Relaxed surfaces of TlRh2O4 (Pmmn)

Miller indices refer to the conventional cell with roughly a = 6.1 Å, b = 12.9 Å, c = 5.3 Å. A slab's termination, or an adsorbate's site, needn't be the most stable one. Unless it was free, the lattice is the bulk crystal's, which may come from another functional.

A (010) slab with O added as an adsorbate (17 O, 8 Rh and 4 Tl atoms), relaxed in RPBE with the first 19 atoms held:
29
Lattice="5.4151 0 0 0 6.2605 0 0 0 27.7194" pbc="T T F"
Tl 2.725 4.695 6.309
O 3.606 3.14 8.282
O 0.919 4.695 8.292
O 3.606 6.251 8.282
O 0.89 1.565 8.365
Rh 0 0 9.28
Rh 2.7 1.565 9.256
Rh 0 3.13 9.28
Rh 2.715 4.695 9.304
O 4.505 1.565 10.237
O 1.805 0.004 10.263
O 1.805 3.127 10.263
O 4.528 4.695 10.262
Tl 2.985 1.565 12.61
Tl 0.626 4.695 12.61
O 1.805 0.004 14.957
O 4.505 1.565 14.983
O 1.805 3.127 14.957
O 4.528 4.695 14.957
Rh 2.722 1.565 15.951
Rh 5.407 3.138 15.953
Rh 2.712 4.695 15.954
Rh 5.407 6.252 15.953
O 0.897 4.695 16.824
O 3.615 3.134 16.932
O 3.615 6.257 16.932
O 0.905 1.565 16.99
O 0.879 1.565 18.409
Tl 3.688 1.561 19.239

A (010) slab with O added as an adsorbate (17 O, 8 Rh and 4 Tl atoms), relaxed in RPBE with the first 19 atoms held:
29
Lattice="5.4151 0 0 0 6.2605 0 0 0 27.7194" pbc="T T F"
Tl 4.497 1.565 6.346
O 3.617 0.006 8.282
O 0.877 1.565 8.266
O 3.617 3.124 8.282
O 0.913 4.695 8.383
Rh 0 0 9.28
Rh 2.7 1.565 9.256
Rh 0 3.13 9.28
Rh 2.715 4.695 9.304
O 4.505 1.565 10.237
O 1.805 0.004 10.263
O 1.805 3.127 10.263
O 4.528 4.695 10.262
Tl 2.985 1.565 12.61
Tl 0.626 4.695 12.61
O 1.805 0.004 14.957
O 4.505 1.565 14.983
O 1.805 3.127 14.957
O 4.528 4.695 14.957
Rh 5.387 0.003 15.945
Rh 2.702 4.69 15.902
Rh 2.753 1.564 16.025
Rh 5.383 3.13 15.959
O 3.621 3.18 16.879
O 0.887 4.709 16.926
O 3.623 6.211 16.917
O 0.334 1.559 17.248
O 1.662 1.555 17.736
Tl 2.213 5.444 19.023

A (010) slab (16 O, 8 Rh and 4 Tl atoms), relaxed in RPBE with the first 19 atoms held:
28
Lattice="5.4151 0 0 0 6.2605 0 0 0 27.7194" pbc="T T F"
Tl 2.725 4.695 6.309
O 3.606 3.14 8.282
O 0.919 4.695 8.292
O 3.606 6.251 8.282
O 0.89 1.565 8.365
Rh 0 0 9.28
Rh 2.7 1.565 9.256
Rh 0 3.13 9.28
Rh 2.715 4.695 9.304
O 4.505 1.565 10.237
O 1.805 0.004 10.263
O 1.805 3.127 10.263
O 4.528 4.695 10.262
Tl 2.985 1.565 12.61
Tl 0.626 4.695 12.61
O 1.805 0.004 14.957
O 4.505 1.565 14.983
O 1.805 3.127 14.957
O 4.528 4.695 14.957
Rh 0.001 3.133 15.932
Rh 2.713 4.695 15.948
Rh 0.001 6.258 15.932
Rh 2.701 1.565 15.951
O 0.908 4.695 16.846
O 3.618 0.014 16.941
O 0.88 1.565 16.941
O 3.618 3.116 16.941
Tl 4.518 1.565 18.871

A (010) slab with Cl added as an adsorbate (1 Cl, 16 O, 8 Rh and 4 Tl atoms), relaxed in RPBE with the first 19 atoms held:
29
Lattice="5.4151 0 0 0 6.2605 0 0 0 27.7194" pbc="T T F"
Tl 4.497 1.565 6.346
O 3.617 0.006 8.282
O 0.877 1.565 8.266
O 3.617 3.124 8.282
O 0.913 4.695 8.383
Rh 0 0 9.28
Rh 2.7 1.565 9.256
Rh 0 3.13 9.28
Rh 2.715 4.695 9.304
O 4.505 1.565 10.237
O 1.805 0.004 10.263
O 1.805 3.127 10.263
O 4.528 4.695 10.262
Tl 2.985 1.565 12.61
Tl 0.626 4.695 12.61
O 1.805 0.004 14.957
O 4.505 1.565 14.983
O 1.805 3.127 14.957
O 4.528 4.695 14.957
Rh 2.717 4.696 15.941
Rh 5.414 0 15.957
Rh 2.705 1.564 15.979
Rh 5.413 3.13 15.957
O 0.916 4.696 16.85
O 0.894 1.565 16.855
O 3.608 3.142 16.883
O 3.612 6.249 16.912
Tl 3.679 5.728 20.055
Cl 0.972 0.374 20.749

A (010) slab with Cl added as an adsorbate (1 Cl, 16 O, 8 Rh and 4 Tl atoms), relaxed in RPBE with the first 19 atoms held:
29
Lattice="5.4151 0 0 0 6.2605 0 0 0 27.7194" pbc="T T F"
Tl 2.725 4.695 6.309
O 3.606 3.14 8.282
O 0.919 4.695 8.292
O 3.606 6.251 8.282
O 0.89 1.565 8.365
Rh 0 0 9.28
Rh 2.7 1.565 9.256
Rh 0 3.13 9.28
Rh 2.715 4.695 9.304
O 4.505 1.565 10.237
O 1.805 0.004 10.263
O 1.805 3.127 10.263
O 4.528 4.695 10.262
Tl 2.985 1.565 12.61
Tl 0.626 4.695 12.61
O 1.805 0.004 14.957
O 4.505 1.565 14.983
O 1.805 3.127 14.957
O 4.528 4.695 14.957
Rh 2.717 4.694 15.942
Rh 5.413 0 15.957
Rh 2.705 1.566 15.978
Rh 5.414 3.13 15.957
O 0.894 1.566 16.854
O 3.612 3.141 16.913
O 0.916 4.695 16.85
O 3.607 6.249 16.882
Tl 3.666 3.518 20.058
Cl 0.961 2.598 20.743

A (010) slab with Cl added as an adsorbate (1 Cl, 16 O, 8 Rh and 4 Tl atoms), relaxed in RPBE with the first 19 atoms held:
29
Lattice="5.4151 0 0 0 6.2605 0 0 0 27.7194" pbc="T T F"
Tl 4.497 1.565 6.346
O 3.617 0.006 8.282
O 0.877 1.565 8.266
O 3.617 3.124 8.282
O 0.913 4.695 8.383
Rh 0 0 9.28
Rh 2.7 1.565 9.256
Rh 0 3.13 9.28
Rh 2.715 4.695 9.304
O 4.505 1.565 10.237
O 1.805 0.004 10.263
O 1.805 3.127 10.263
O 4.528 4.695 10.262
Tl 2.985 1.565 12.61
Tl 0.626 4.695 12.61
O 1.805 0.004 14.957
O 4.505 1.565 14.983
O 1.805 3.127 14.957
O 4.528 4.695 14.957
Rh 2.714 4.696 15.941
Rh 2.703 1.565 15.977
Rh 0.001 3.134 15.959
Rh 0 6.256 15.958
O 0.887 1.564 16.85
O 3.611 3.142 16.868
O 0.917 4.697 16.906
O 3.612 6.249 16.875
Tl 1.047 4.786 20.041
Cl 1.081 2.109 20.556
